Relaxed structures: F-43m SiGe(110) on I41/a SrAu2O4(110)

4 cells of SiGe(110) on 2 of SrAu2O4(110), with [1-12] along [1-11]; the film is strained by +4.0% and −1.0% in the plane and −0.6% along its normal. The learned potential PET-MAD placed the film on the substrate, for up to three pairs of terminations. DFT then relaxed up to 6 Å on each side of the interface, with the rest of the substrate held and the rest of the film rigid, and the same atoms of each slab alone.

The interface (Au36Ge48H8O72Si48Sr18), relaxed in r2SCAN+rVV10:
230
Lattice="6.7145 0 0 -2.0689 13.2686 0 0 0 57.6" pbc="T T F"
Au 0.878 2.784 7.024
Au -0.156 9.419 7.024
O 2.273 1.51 7.344
O 1.238 8.145 7.344
O 5.891 2.565 7.77
O 4.857 9.199 7.77
Sr 5.562 6.555 8.174
Sr 4.528 13.19 8.174
O 4.19 0.117 8.406
O 3.156 6.751 8.406
O 4.472 4.502 8.826
O 3.438 11.136 8.826
Au 3.2 1.682 9.098
Au 2.604 4.982 9.134
Au 2.166 8.316 9.098
Au 1.57 11.617 9.134
O 0.694 5.542 9.611
O -0.34 12.176 9.611
O 2.1 3.187 9.866
O 1.065 9.821 9.866
Sr 6.158 3.355 10.18
Sr 5.124 9.99 10.18
O -0.01 0.774 10.534
O -1.044 7.408 10.534
O 4.2 1.76 10.835
O 3.166 8.395 10.835
Au 1.671 0.002 11.295
Au 5.03 0.007 11.336
Au 0.637 6.636 11.295
Au 3.995 6.641 11.336
O 4.813 4.882 11.856
O 3.778 11.516 11.856
O 2.309 5.877 12.108
O 1.274 12.511 12.108
Sr 2.825 3.318 12.356
Sr 1.791 9.952 12.356
O 0.241 3.437 12.698
O -0.793 10.071 12.698
O 1.606 1.11 12.986
O 0.572 7.744 12.986
Au -0.259 1.659 13.494
Au -0.776 4.976 13.494
Au -1.293 8.293 13.494
Au -1.81 11.61 13.494
O 4.591 2.207 14.002
O 3.556 8.841 14.002
O 4.922 6.515 14.291
O 3.887 13.149 14.291
Sr 3.357 0 14.586
Sr 2.323 6.634 14.586
O 2.841 4.085 14.881
O 1.807 10.719 14.881
O 0.332 5.075 15.17
O -0.702 11.71 15.17
Au 1.161 3.317 15.678
Au 4.519 3.317 15.678
Au 0.127 9.952 15.678
Au 3.484 9.952 15.678
O 1.991 1.559 16.186
O 0.956 8.193 16.186
O 6.196 2.55 16.474
O 5.162 9.184 16.474
Sr 0 0 16.769
Sr -1.034 6.634 16.769
O 4.116 0.119 17.065
O 3.081 6.754 17.065
O 4.446 4.427 17.353
O 3.412 11.062 17.353
Au 3.099 1.659 17.861
Au 2.581 4.976 17.861
Au 2.064 8.293 17.861
Au 1.547 11.61 17.861
O 0.716 5.524 18.369
O -0.318 12.159 18.369
O 2.082 3.198 18.657
O 1.047 9.832 18.657
Sr -0.517 3.317 18.953
Sr -1.552 9.952 18.953
O 0.001 0.768 19.248
O -1.033 7.402 19.248
O 4.207 1.758 19.537
O 3.172 8.393 19.537
Au 1.679 0 20.045
Au 5.036 0 20.045
Au 0.644 6.634 20.045
Au 4.001 6.634 20.045
O 4.831 4.876 20.552
O 3.796 11.51 20.552
O 2.322 5.867 20.841
O 1.287 12.501 20.841
Sr 1.813 9.97 21.138
Sr 2.86 3.331 21.161
O 0.269 3.442 21.441
O -0.781 10.11 21.433
O 1.598 1.119 21.702
O 0.547 7.771 21.685
Au -0.247 1.683 22.241
Au -0.756 4.979 22.187
Au 5.398 8.333 22.172
Au -1.8 11.631 22.222
O 4.853 6.519 22.848
O 3.537 8.894 22.76
O 4.619 2.271 22.85
O 3.892 13.168 23.016
Sr 2.313 6.663 23.314
Sr 1.335 13.252 23.323
O 1.887 10.788 23.73
O 3.009 4.218 23.803
O 0.384 5.106 23.862
O -0.654 11.74 23.889
Au 1.276 3.362 24.342
Au 0.166 9.944 24.318
Au 3.566 9.936 24.478
O 2.111 1.591 24.62
Au 4.68 3.305 24.552
O 0.891 8.098 24.648
O 5.227 9.076 25.028
O -0.351 2.453 25.09
Sr 5.563 6.629 25.107
Sr -2.067 13.256 25.358
O 4.306 0.156 26.11
O 3.833 11.006 26.228
O 4.953 4.41 26.322
O 3.368 7.069 26.281
Au 2.466 1.781 26.667
Au 0.9 8.641 26.718
Si 5.837 4.503 27.68
Si 3.812 7.673 27.679
Ge 1.75 12.811 27.661
Ge 3.715 10.101 27.8
Ge -0.593 7.028 28.127
Si 1.333 10.44 28.097
Ge 1.268 3.432 28.164
Si 2.049 1.32 28.945
Si 4.44 1.057 29.705
Ge 4.775 3.567 29.729
Ge 2.7 6.951 29.803
Si 4.816 11.004 29.823
Ge 0.163 0.17 29.871
Si 2.564 4.524 29.852
Si 0.431 7.707 30.11
Ge 0.303 10.135 30.148
Si 1.364 1.077 31.829
Ge 1.454 3.55 31.811
Si 5.896 4.333 31.787
Si 3.744 7.702 31.832
Ge 3.745 10.153 31.823
Ge 3.619 0.212 31.853
Ge -0.77 6.769 31.919
Si 1.535 11.057 31.927
Ge 0.273 0.2 33.794
Si 4.754 1.064 33.794
Ge 4.791 3.517 33.794
Si 2.558 4.381 33.794
Ge 2.596 6.835 33.794
Si 0.362 7.698 33.794
Ge 0.4 10.152 33.794
Si 4.881 11.015 33.794
Ge 3.63 0.2 35.737
Si 1.397 1.064 35.737
Ge 1.434 3.517 35.737
Si 5.915 4.381 35.737
Ge -0.762 6.835 35.737
Si 3.719 7.698 35.737
Ge 3.757 10.152 35.737
Si 1.524 11.015 35.737
Ge 0.273 0.2 37.68
Si 4.754 1.064 37.68
Ge 4.791 3.517 37.68
Si 2.558 4.381 37.68
Ge 2.596 6.835 37.68
Si 0.362 7.698 37.68
Ge 0.4 10.152 37.68
Si 4.881 11.015 37.68
Ge 3.63 0.2 39.623
Si 1.397 1.064 39.623
Ge 1.434 3.517 39.623
Si 5.915 4.381 39.623
Ge -0.762 6.835 39.623
Si 3.719 7.698 39.623
Ge 3.757 10.152 39.623
Si 1.524 11.015 39.623
Ge 0.273 0.2 41.566
Si 4.754 1.064 41.565
Ge 4.791 3.517 41.566
Si 2.558 4.381 41.565
Ge 2.596 6.835 41.566
Si 0.362 7.698 41.565
Ge 0.4 10.152 41.566
Si 4.881 11.015 41.565
Ge 3.63 0.2 43.509
Si 1.397 1.064 43.508
Ge 1.434 3.517 43.509
Si 5.915 4.381 43.508
Ge -0.762 6.835 43.509
Si 3.719 7.698 43.508
Ge 3.757 10.152 43.509
Si 1.524 11.015 43.508
Ge 0.279 0.197 45.45
Si 4.758 1.061 45.451
Ge 4.798 3.515 45.45
Si 2.562 4.378 45.451
Ge 2.602 6.832 45.45
Si 0.366 7.695 45.451
Ge 0.406 10.149 45.45
Si 4.885 11.012 45.451
Ge 3.637 0.192 47.389
Si 1.408 1.063 47.392
Ge 1.441 3.51 47.389
Si 5.926 4.38 47.392
Ge -0.755 6.827 47.389
Si 3.731 7.697 47.392
Ge 3.764 10.144 47.389
Si 1.535 11.014 47.392
Ge 0.265 0.172 49.287
Si 4.773 1.078 49.298
Ge 4.783 3.489 49.287
Si 2.578 4.395 49.298
Ge 2.587 6.806 49.287
Si 0.382 7.712 49.298
Ge 0.392 10.123 49.287
Si 4.9 11.029 49.298
H 4.047 0.634 50.526
H 1.851 3.951 50.526
H -0.345 7.268 50.526
H 4.174 10.585 50.526
H 1.002 0.626 50.559
H 5.52 3.943 50.559
H 3.324 7.26 50.559
H 1.129 10.577 50.559

The strained slab of F-43m SiGe(110) alone (Ge48H8Si48), relaxed in r2SCAN+rVV10:
104
Lattice="6.7145 0 0 -2.0689 13.2686 0 0 0 36" pbc="T T F"
Ge 3.82 0.218 6.593
Ge 1.624 3.535 6.593
Ge -0.572 6.852 6.592
Ge 3.947 10.169 6.593
Si 4.109 7.859 7.35
Si 1.786 1.225 7.351
Si -0.41 4.542 7.351
Si 1.913 11.176 7.35
Si 4.689 1.069 8.723
Si 2.493 4.386 8.723
Si 0.297 7.703 8.722
Si 4.816 11.021 8.722
Ge 0.215 0.185 8.777
Ge 4.733 3.502 8.776
Ge 2.537 6.819 8.775
Ge 0.342 10.136 8.775
Ge 3.624 0.218 10.711
Si 1.384 1.082 10.721
Ge 1.428 3.536 10.711
Si 5.901 4.399 10.721
Ge -0.768 6.854 10.711
Si 3.705 7.715 10.72
Ge 3.751 10.17 10.711
Si 1.51 11.032 10.72
Ge 0.255 0.212 12.67
Si 4.736 1.075 12.67
Ge 4.774 3.529 12.67
Si 2.54 4.392 12.67
Ge 2.578 6.846 12.67
Si 0.344 7.71 12.67
Ge 0.382 10.163 12.67
Si 4.863 11.027 12.67
Ge 3.612 0.212 14.613
Si 1.379 1.075 14.613
Ge 1.417 3.529 14.613
Si 5.897 4.392 14.613
Ge -0.779 6.846 14.613
Si 3.702 7.71 14.613
Ge 3.739 10.163 14.613
Si 1.506 11.027 14.613
Ge 0.255 0.212 16.556
Si 4.736 1.075 16.555
Ge 4.774 3.529 16.556
Si 2.54 4.392 16.555
Ge 2.578 6.846 16.556
Si 0.344 7.71 16.555
Ge 0.382 10.163 16.556
Si 4.863 11.027 16.555
Ge 3.612 0.212 18.499
Si 1.379 1.075 18.498
Ge 1.417 3.529 18.499
Si 5.897 4.392 18.498
Ge -0.779 6.846 18.499
Si 3.702 7.71 18.498
Ge 3.739 10.163 18.499
Si 1.506 11.027 18.498
Ge 0.255 0.212 20.441
Si 4.736 1.075 20.441
Ge 4.774 3.529 20.441
Si 2.54 4.392 20.441
Ge 2.578 6.846 20.441
Si 0.344 7.71 20.441
Ge 0.382 10.163 20.441
Si 4.863 11.027 20.441
Ge 3.612 0.212 22.384
Si 1.379 1.075 22.384
Ge 1.417 3.529 22.384
Si 5.897 4.392 22.384
Ge -0.779 6.846 22.384
Si 3.702 7.71 22.384
Ge 3.739 10.163 22.384
Si 1.506 11.027 22.384
Ge 0.262 0.209 24.326
Si 4.74 1.072 24.326
Ge 4.78 3.526 24.326
Si 2.544 4.389 24.326
Ge 2.584 6.843 24.326
Si 0.348 7.706 24.326
Ge 0.388 10.16 24.326
Si 4.867 11.024 24.326
Ge 3.619 0.204 26.265
Si 1.39 1.074 26.268
Ge 1.423 3.521 26.265
Si 5.909 4.391 26.268
Ge -0.773 6.838 26.265
Si 3.713 7.709 26.268
Ge 3.746 10.155 26.265
Si 1.517 11.026 26.268
Ge 0.247 0.183 28.163
Si 4.756 1.089 28.174
Ge 4.766 3.5 28.163
Si 2.56 4.406 28.174
Ge 2.57 6.817 28.163
Si 0.364 7.723 28.174
Ge 0.374 10.135 28.163
Si 4.883 11.041 28.174
H 0.984 0.637 29.434
H 4.029 0.645 29.402
H 1.833 3.962 29.402
H 5.503 3.954 29.434
H -0.362 7.28 29.402
H 3.307 7.271 29.434
H 1.111 10.589 29.434
H 4.156 10.597 29.402
